Relaxed structures from a DFT study of an adlayer of CH3 on Al/Co-terminated CoAl(110)

They can include metastable forms and reference structures, such as a clean host or a free molecule. Learned potentials proposed many of the starting structures, and made any amorphous part.

A slab (Al32C11Co32H33), relaxed in rev-vdW-DF2 with the first 32 atoms held:
108
Lattice="9.8332 0 0 -3.2777 9.2708 0 0 0 22.5" pbc="T T F"
Al 0 0 6
Co 2.458 0 6
Al 4.917 0 6
Co 7.375 0 6
Co -0.819 2.318 6
Al 1.639 2.318 6
Co 4.097 2.318 6
Al 6.555 2.318 6
Al -1.639 4.635 6
Co 0.819 4.635 6
Al 3.278 4.635 6
Co 5.736 4.635 6
Co -2.458 6.953 6
Al 0 6.953 6
Co 2.458 6.953 6
Al 4.917 6.953 6
Co 0.819 1.159 8.007
Al 3.278 1.159 8.007
Co 5.736 1.159 8.007
Al 8.194 1.159 8.007
Al 0 3.477 8.007
Co 2.458 3.477 8.007
Al 4.917 3.477 8.007
Co 7.375 3.477 8.007
Co -0.819 5.794 8.007
Al 1.639 5.794 8.007
Co 4.097 5.794 8.007
Al 6.555 5.794 8.007
Al -1.639 8.112 8.007
Co 0.819 8.112 8.007
Al 3.278 8.112 8.007
Co 5.736 8.112 8.007
Co 4.114 2.306 9.95
Co 4.099 9.27 9.942
Al 9.825 0.015 10.044
Co -0.813 2.324 10.008
Al 1.632 2.31 10.027
Al 6.564 2.33 9.975
Al 3.282 4.644 10.026
Co 5.731 4.658 9.997
Co 2.455 6.944 10.006
Al 4.899 6.956 10.043
Co -0.843 9.267 9.999
Al 1.63 9.258 9.975
Co 0.82 4.635 10.059
Al -1.638 4.651 10.079
Al -0.015 6.946 10.079
Co 7.366 6.96 10.053
Al 3.286 1.172 11.945
Co 5.735 1.161 11.865
Co 2.505 3.442 11.947
Al 4.907 3.465 11.945
Al 8.137 1.155 11.987
Co 7.306 3.425 12.011
Al -0.047 3.469 12.023
Al 1.629 5.842 12.021
Al 6.525 5.777 12.019
Al -1.632 8.144 12.025
Co 0.848 8.193 12.009
Al 3.261 8.167 11.987
Co 5.648 8.172 12.011
Co 0.808 1.187 12.134
Co 4.064 5.794 12.131
Co -0.814 5.79 12.268
C 6.297 0.771 13.718
C 3.445 2.769 13.667
C 1.518 0.205 13.787
C 0.208 2.231 13.795
H 6.274 5.141 13.822
C 5.231 5.461 13.779
C 2.878 5.988 13.795
H 7.103 7.16 13.783
H -1.088 8.615 13.827
H -0.455 3.1 13.868
H 1.835 6.314 13.875
C -1.842 6.529 13.869
H 3.48 1.727 14.029
H 4.424 3.114 14.042
C 7.199 3.34 14.038
C 0.131 5.109 14.03
C 0.91 8.313 14.034
C 5.296 8.416 13.997
H 7.22 1.164 14.131
H 1.025 4.474 14.07
H 2.958 9.043 14.134
H 5.495 1.34 14.207
H 2.702 3.268 14.309
H 4.782 4.639 14.339
H 4.06 0.056 14.436
H 8.622 0.158 14.405
H 2.123 0.917 14.351
H -0.396 1.506 14.351
H 1.064 2.47 14.432
H 6.201 3.119 14.434
H 2.946 5.095 14.422
H 5.162 6.324 14.433
H 3.354 6.798 14.357
H 4.356 8.029 14.399
H -2.596 9.234 14.435
H 7.833 2.588 14.515
H 7.508 4.26 14.539
H 7.689 5.708 14.518
H -1.165 7.082 14.518
H 0.152 7.709 14.536
H 1.835 7.969 14.503
H -0.633 4.59 14.611
H 0.371 6 14.615
H 6.06 7.874 14.568

A slab (Al32C11Co32H33), relaxed in rev-vdW-DF2 with the first 32 atoms held:
108
Lattice="9.8332 0 0 -3.2777 9.2708 0 0 0 22.5" pbc="T T F"
Al 0 0 6
Co 2.458 0 6
Al 4.917 0 6
Co 7.375 0 6
Co -0.819 2.318 6
Al 1.639 2.318 6
Co 4.097 2.318 6
Al 6.555 2.318 6
Al -1.639 4.635 6
Co 0.819 4.635 6
Al 3.278 4.635 6
Co 5.736 4.635 6
Co -2.458 6.953 6
Al 0 6.953 6
Co 2.458 6.953 6
Al 4.917 6.953 6
Co 0.819 1.159 8.007
Al 3.278 1.159 8.007
Co 5.736 1.159 8.007
Al 8.194 1.159 8.007
Al 0 3.477 8.007
Co 2.458 3.477 8.007
Al 4.917 3.477 8.007
Co 7.375 3.477 8.007
Co -0.819 5.794 8.007
Al 1.639 5.794 8.007
Co 4.097 5.794 8.007
Al 6.555 5.794 8.007
Al -1.639 8.112 8.007
Co 0.819 8.112 8.007
Al 3.278 8.112 8.007
Co 5.736 8.112 8.007
Al 4.885 0.002 9.992
Co 7.383 0.041 10.011
Al 9.825 0.016 10.048
Al 1.648 2.292 9.957
Co 4.112 2.304 10.017
Co 0.858 4.637 10.03
Al 3.312 4.625 10.015
Co 5.745 4.647 10.033
Al -1.635 4.658 9.964
Al -0.02 6.92 9.953
Co 2.447 6.92 10.023
Al 4.924 6.973 9.965
Co 7.354 6.955 10.032
Co -0.827 9.267 10.035
Al 6.538 2.34 10.054
Co 8.991 2.305 10.053
Co 2.74 3.216 11.873
Al 0.055 3.473 11.938
Co 7.294 3.704 11.923
Co 4.361 5.723 11.89
Co 0.798 7.94 11.867
Al 3.206 8.197 11.924
Co 5.608 1.141 11.963
Co 1.016 1.27 12.02
Co -0.803 5.762 11.986
Co 5.606 8.04 12.006
Al -1.667 8.085 11.976
Al 1.829 5.648 12.322
Al 8.023 1.342 12.486
Al 3.385 0.898 12.839
Al 5.008 3.466 12.768
Al 6.653 5.925 12.817
C 1.521 2.747 13.437
C -1.263 4.293 13.431
C -0.265 7.144 13.442
C 4.272 7.174 13.414
C -2.853 8.923 13.43
H 2.566 3.324 13.491
H 4.106 6.014 13.519
H 0.772 7.707 13.506
H 7.511 3.743 13.555
H 5.895 8.761 13.639
H 0.461 0.738 13.679
H 3.277 7.527 13.781
C 5.827 0.532 13.918
H -0.654 3.518 13.919
H 0.914 3.532 13.91
H -0.919 7.784 14.036
H -0.006 6.343 14.135
H 6.801 0.149 14.23
H -1.364 5.01 14.247
H 1.688 2.072 14.283
H 4.88 7.346 14.306
H -2.384 8.447 14.294
H 1.848 9.037 14.259
C 1.939 5.555 14.416
H 5.655 1.408 14.551
C 8.396 1.552 14.558
H 2.814 4.979 14.738
H -0.469 1.993 14.844
C 4.886 3.648 14.794
C 3.077 0.616 14.886
H 1.076 5.083 14.92
C 6.825 6.144 14.884
H 2.027 6.55 14.886
H 7.613 2.194 14.989
H 8.354 0.606 15.121
H 4.797 4.699 15.096
H 2.031 0.574 15.228
H 4.008 3.134 15.207
H -2.07 6.643 15.179
H 5.769 3.252 15.323
H 0.262 8.964 15.268
H 6.84 5.166 15.384
H 6.034 6.71 15.4
H 3.55 1.426 15.457

A slab (Al32C12Co32H36), relaxed in rev-vdW-DF2 with the first 32 atoms held:
112
Lattice="9.8332 0 0 -3.2777 9.2708 0 0 0 22.5" pbc="T T F"
Al 0 0 6
Co 2.458 0 6
Al 4.917 0 6
Co 7.375 0 6
Co -0.819 2.318 6
Al 1.639 2.318 6
Co 4.097 2.318 6
Al 6.555 2.318 6
Al -1.639 4.635 6
Co 0.819 4.635 6
Al 3.278 4.635 6
Co 5.736 4.635 6
Co -2.458 6.953 6
Al 0 6.953 6
Co 2.458 6.953 6
Al 4.917 6.953 6
Co 0.819 1.159 8.007
Al 3.278 1.159 8.007
Co 5.736 1.159 8.007
Al 8.194 1.159 8.007
Al 0 3.477 8.007
Co 2.458 3.477 8.007
Al 4.917 3.477 8.007
Co 7.375 3.477 8.007
Co -0.819 5.794 8.007
Al 1.639 5.794 8.007
Co 4.097 5.794 8.007
Al 6.555 5.794 8.007
Al -1.639 8.112 8.007
Co 0.819 8.112 8.007
Al 3.278 8.112 8.007
Co 5.736 8.112 8.007
Al 4.932 6.964 9.918
Al 1.616 9.24 9.945
Al 0.002 0.037 10.004
Co 2.464 0.02 10.032
Co 7.389 0.037 9.997
Co 4.088 2.286 9.997
Al 6.549 2.318 9.983
Al 3.294 4.629 9.995
Co 5.759 4.654 9.995
Al 0.004 6.939 10.004
Co 2.433 6.917 10.003
Co 7.374 6.931 10.039
Al 1.647 2.317 10.075
Co 8.995 2.326 10.061
Al -1.627 4.649 10.085
Co 0.845 4.629 10.053
Co 5.577 1.124 11.835
Co 4.288 5.828 11.844
Al -1.674 8.133 11.919
Al 3.29 8.088 11.852
Co 5.689 8.075 11.852
Co 7.276 3.361 11.98
Al 4.927 3.465 11.99
Co 2.575 3.6 11.988
Co 0.848 8.114 12.002
Co 0.775 1.155 12.098
Al -0.001 3.482 12.055
Co -0.617 5.833 12.135
Al 8.086 1.115 12.605
Al 3.23 1.265 12.671
Al 6.751 5.659 12.697
Al 1.88 5.85 12.719
C 4.557 7.223 13.319
C 2.15 9.008 13.332
H 5.474 0.909 13.449
H 4.614 6.084 13.484
H -0.091 8.333 13.45
C -0.31 7.197 13.575
H 5.532 7.551 13.716
C -2.497 9.085 13.705
C 0.795 2.364 13.806
C 3.574 3.686 13.808
H -2.638 7.996 13.776
H 3.113 8.723 13.76
C 6.572 3.263 13.908
H 1.048 3.418 13.943
C -0.623 4.783 13.896
H -0.908 3.74 14.006
H 4.055 4.616 14.11
H 3.886 7.482 14.138
H 9.713 0.177 14.188
H 6.06 2.336 14.166
H 4.235 2.908 14.196
H -1.2 7.269 14.206
H 1.508 8.818 14.188
H 1.63 1.878 14.29
H 5.941 4.042 14.336
H 0.451 6.865 14.281
H 1.613 0.027 14.377
H -0.085 2.171 14.422
H -1.413 5.297 14.429
H 7.464 3.26 14.544
H 2.692 3.623 14.451
H 0.289 4.928 14.475
C 7.865 0.779 14.717
C 2.221 6.106 14.82
C 3.446 1.012 14.86
C 6.557 6.019 14.864
H 6.833 0.923 15.062
H 3.254 5.881 15.114
H 4.878 9.051 15.08
H 4.46 1.309 15.18
H 5.513 5.854 15.18
H 6.796 7.031 15.235
H 2.035 7.128 15.191
H 0.04 9.254 15.244
H 8.443 1.484 15.338
H 2.784 1.63 15.487
H 7.135 5.336 15.502
H 1.619 5.451 15.473

A slab (Al32C12Co32H36), relaxed in rev-vdW-DF2 with the first 32 atoms held:
112
Lattice="9.8332 0 0 -3.2777 9.2708 0 0 0 22.5" pbc="T T F"
Al 0 0 6
Co 2.458 0 6
Al 4.917 0 6
Co 7.375 0 6
Co -0.819 2.318 6
Al 1.639 2.318 6
Co 4.097 2.318 6
Al 6.555 2.318 6
Al -1.639 4.635 6
Co 0.819 4.635 6
Al 3.278 4.635 6
Co 5.736 4.635 6
Co -2.458 6.953 6
Al 0 6.953 6
Co 2.458 6.953 6
Al 4.917 6.953 6
Co 0.819 1.159 8.007
Al 3.278 1.159 8.007
Co 5.736 1.159 8.007
Al 8.194 1.159 8.007
Al 0 3.477 8.007
Co 2.458 3.477 8.007
Al 4.917 3.477 8.007
Co 7.375 3.477 8.007
Co -0.819 5.794 8.007
Al 1.639 5.794 8.007
Co 4.097 5.794 8.007
Al 6.555 5.794 8.007
Al -1.639 8.112 8.007
Co 0.819 8.112 8.007
Al 3.278 8.112 8.007
Co 5.736 8.112 8.007
Co 2.454 0.02 9.994
Al 4.923 0.03 9.955
Co 7.41 0.024 10.005
Al 1.646 2.319 10.043
Co 4.082 2.305 10.004
Al 6.558 2.303 10.011
Co 9.009 2.294 10.001
Co 0.819 4.649 10.021
Co 5.759 4.645 10.021
Al 3.261 4.652 10.007
Al 0 6.944 9.996
Co 2.436 6.938 10.006
Co 7.383 6.922 9.99
Al 4.955 6.957 9.963
Al 8.176 4.607 10.086
Al 6.551 9.253 10.054
Al 3.324 8.118 11.839
Co 0.7 8.284 11.841
Al 4.866 3.518 11.907
Co 4.208 5.852 11.885
Co 5.704 1.09 12.021
Co 0.774 1.205 11.996
Al -0.011 3.46 11.996
Co 2.484 3.557 11.999
Co -0.787 5.866 11.987
Al -1.663 8.1 11.99
Co 7.39 3.236 12.103
Co 5.813 7.929 12.083
Al 1.642 5.818 12.679
Al 6.619 5.541 12.823
Al 8.208 0.926 12.859
Al 3.06 1.236 12.866
C 1.98 8.774 13.286
H 0.899 8.252 13.417
C 5.97 2.666 13.495
H 3.875 6.174 13.45
C 4.616 7.099 13.468
H 5.374 1.684 13.563
H 2.59 7.956 13.699
C 8.588 3.427 13.786
C 6.981 8.041 13.802
H 5.184 3.353 13.878
H -0.179 3.702 13.94
C 0.762 1.478 13.98
C 2.949 3.697 13.961
C -0.73 6.17 13.977
H 4.012 7.829 14.012
H -1.805 8.378 13.956
H 5.165 0.088 14.197
H 3.529 4.582 14.22
H 8.071 4.235 14.277
H 5.249 6.77 14.29
H -0.394 7.157 14.309
H 1.073 2.446 14.363
H 6.588 2.571 14.389
H 8.475 2.56 14.429
H 3.481 2.876 14.448
H -0.048 5.458 14.439
H 6.96 7.115 14.365
H 6.396 8.746 14.375
H 1.41 0.758 14.473
H -0.19 1.275 14.48
H 2.017 3.784 14.53
H -1.663 5.99 14.517
C 1.951 6.233 14.775
C 7.72 0.574 14.93
C 6.198 5.157 14.942
C 3.434 0.893 14.955
H 6.644 0.434 15.099
H 5.131 4.917 15.079
H 2.991 6.323 15.127
H 1.428 7.13 15.138
H 0.021 9.098 15.22
H 4.433 1.179 15.336
H 6.739 4.31 15.387
H 1.537 5.41 15.378
H 4.917 8.95 15.361
H 7.998 1.379 15.634
H 2.74 1.454 15.596
H 6.386 5.991 15.643

A slab (Al32C12Co32H36), relaxed in rev-vdW-DF2 with the first 32 atoms held:
112
Lattice="9.8332 0 0 -3.2777 9.2708 0 0 0 22.5" pbc="T T F"
Al 0 0 6
Co 2.458 0 6
Al 4.917 0 6
Co 7.375 0 6
Co -0.819 2.318 6
Al 1.639 2.318 6
Co 4.097 2.318 6
Al 6.555 2.318 6
Al -1.639 4.635 6
Co 0.819 4.635 6
Al 3.278 4.635 6
Co 5.736 4.635 6
Co -2.458 6.953 6
Al 0 6.953 6
Co 2.458 6.953 6
Al 4.917 6.953 6
Co 0.819 1.159 8.007
Al 3.278 1.159 8.007
Co 5.736 1.159 8.007
Al 8.194 1.159 8.007
Al 0 3.477 8.007
Co 2.458 3.477 8.007
Al 4.917 3.477 8.007
Co 7.375 3.477 8.007
Co -0.819 5.794 8.007
Al 1.639 5.794 8.007
Co 4.097 5.794 8.007
Al 6.555 5.794 8.007
Al -1.639 8.112 8.007
Co 0.819 8.112 8.007
Al 3.278 8.112 8.007
Co 5.736 8.112 8.007
Al 4.943 6.981 9.947
Al 1.612 9.243 9.948
Co 2.46 0.029 10.02
Co 7.391 0.03 10.013
Al 9.82 0.022 9.994
Co 4.079 2.294 9.991
Al 6.54 2.317 9.993
Co 8.987 2.327 10.048
Co 0.845 4.625 10.047
Al 3.292 4.636 9.994
Co 5.753 4.66 9.991
Al 0.013 6.931 9.993
Co 2.442 6.922 10.013
Co 7.373 6.924 10.02
Al 1.635 2.313 10.076
Al -1.636 4.639 10.075
Co 5.523 1.134 11.849
Co 4.308 5.818 11.848
Al -1.64 8.113 11.849
Al 3.277 8.111 11.868
Co 7.264 3.362 11.984
Al 0.001 3.476 12.047
Al 4.916 3.476 11.998
Co 2.567 3.589 11.985
Co 0.842 8.102 11.99
Co 5.712 8.118 11.99
Co 0.668 1.141 12.092
Co -0.669 5.812 12.089
Al 8.005 1.134 12.689
Al 3.141 1.288 12.692
Al 6.69 5.666 12.685
Al 1.828 5.816 12.687
C 4.459 7.186 13.359
C 2.095 9.034 13.358
H 5.348 0.933 13.467
H 4.481 6.015 13.466
C -0.453 7.196 13.539
H 6.731 7.909 13.452
H -0.178 8.311 13.451
C -2.828 9.024 13.54
C 0.646 2.229 13.843
C -0.65 4.718 13.837
C 6.437 3.314 13.882
C 3.391 3.635 13.884
H 3.518 7.4 13.868
H 3.037 8.819 13.866
H 0.973 3.259 13.974
H -0.979 3.688 13.964
H -1.376 7.265 14.127
H -1.906 8.956 14.129
H 5.956 2.377 14.163
H 3.873 4.573 14.161
H 5.163 7.409 14.156
H 1.392 8.808 14.156
H 9.558 0.124 14.264
H 4.064 2.87 14.28
H 5.763 4.08 14.276
H 0.272 6.825 14.264
H 1.411 1.678 14.371
H -0.274 2.112 14.415
H 0.266 4.836 14.415
H -1.42 5.268 14.361
H 7.313 3.372 14.539
H 2.515 3.58 14.539
C 7.726 0.829 14.807
C 2.103 6.119 14.807
C 3.269 0.925 14.858
C 6.564 6.023 14.857
H 6.695 1.023 15.132
H 3.134 5.929 15.131
H 4.289 1.142 15.219
H 5.544 5.804 15.217
H 6.781 7.048 15.213
H 1.874 7.137 15.167
H 4.672 9.08 15.164
H -0.227 9.171 15.213
H 1.506 5.45 15.449
H 8.326 1.493 15.452
H 2.639 1.58 15.477
H 7.194 5.369 15.476

A slab (Al32C12Co32H36), relaxed in rev-vdW-DF2 with the first 32 atoms held:
112
Lattice="9.8332 0 0 -3.2777 9.2708 0 0 0 22.5" pbc="T T F"
Al 0 0 6
Co 2.458 0 6
Al 4.917 0 6
Co 7.375 0 6
Co -0.819 2.318 6
Al 1.639 2.318 6
Co 4.097 2.318 6
Al 6.555 2.318 6
Al -1.639 4.635 6
Co 0.819 4.635 6
Al 3.278 4.635 6
Co 5.736 4.635 6
Co -2.458 6.953 6
Al 0 6.953 6
Co 2.458 6.953 6
Al 4.917 6.953 6
Co 0.819 1.159 8.007
Al 3.278 1.159 8.007
Co 5.736 1.159 8.007
Al 8.194 1.159 8.007
Al 0 3.477 8.007
Co 2.458 3.477 8.007
Al 4.917 3.477 8.007
Co 7.375 3.477 8.007
Co -0.819 5.794 8.007
Al 1.639 5.794 8.007
Co 4.097 5.794 8.007
Al 6.555 5.794 8.007
Al -1.639 8.112 8.007
Co 0.819 8.112 8.007
Al 3.278 8.112 8.007
Co 5.736 8.112 8.007
Al 4.935 6.977 9.946
Al 6.535 9.247 9.944
Co 2.476 0.016 10.018
Co 7.379 0.038 10.012
Al 1.663 2.324 10.026
Co 4.084 2.315 10.018
Al 6.569 2.347 10.05
Co 8.995 2.306 10.031
Co 0.829 4.637 10.048
Al 3.266 4.623 10.041
Al 8.195 4.623 10.034
Co 5.751 4.654 10.022
Co 2.446 6.928 10.02
Co 7.376 6.908 10.006
Al 0.019 6.961 9.98
Al 1.62 9.258 9.961
Co 0.7 1.076 11.838
Co 5.561 1.163 11.871
Co 4.264 5.858 11.852
Al -1.684 8.084 11.88
Al 3.286 8.14 11.907
Co 5.725 8.1 11.95
Al 0.051 3.388 11.968
Al 4.9 3.482 12.012
Co -0.657 5.851 11.996
Co 0.856 8.138 12.004
Co 2.459 3.48 12.14
Co 7.327 3.52 12.23
Al 3.143 1.165 12.6
Al 8.036 1.167 12.572
Al 1.841 5.865 12.593
Al 6.647 5.849 12.718
H -0.157 5.025 13.28
C -1.234 4.47 13.441
C 4.421 7.156 13.411
C -2.745 9.087 13.428
C 2.132 9.136 13.425
H 5.39 1.037 13.517
C -0.503 7.147 13.519
H -0.14 8.226 13.497
H 0.551 0.943 13.566
H 4.354 6.016 13.558
C 3.761 3.698 13.816
C 1.227 3.141 13.871
H 4.736 4.192 13.923
H 0.307 2.566 14.045
H 5.275 7.38 14.039
H 3.578 7.465 14.029
H 6.174 8.847 13.956
H 3.061 8.915 13.955
H -0.812 3.7 14.087
H -1.444 7.235 14.073
H -1.949 8.787 14.105
C 6.652 3.243 14.174
H -1.71 5.096 14.198
H 0.155 6.672 14.238
H 1.384 8.915 14.182
H 1.96 2.49 14.318
H 5.895 2.477 14.337
H 3.107 4.397 14.319
H 3.837 2.804 14.434
H 1.165 4.037 14.49
H 6.27 4.165 14.609
C 8.007 0.82 14.69
C 1.961 6.149 14.744
C 3.067 0.796 14.797
H 7.504 2.976 14.796
C 6.629 6.228 14.908
H 1.845 7.212 15.007
H 4.901 9.059 15.04
H -0.163 9.008 15.11
H 7.065 1.115 15.163
H 8.796 1.418 15.184
H 2.916 5.852 15.205
H 6.686 7.296 15.18
H 2.172 1.165 15.321
H 3.925 1.258 15.316
H 1.191 5.629 15.343
H 5.675 5.876 15.337
H 7.402 5.754 15.539
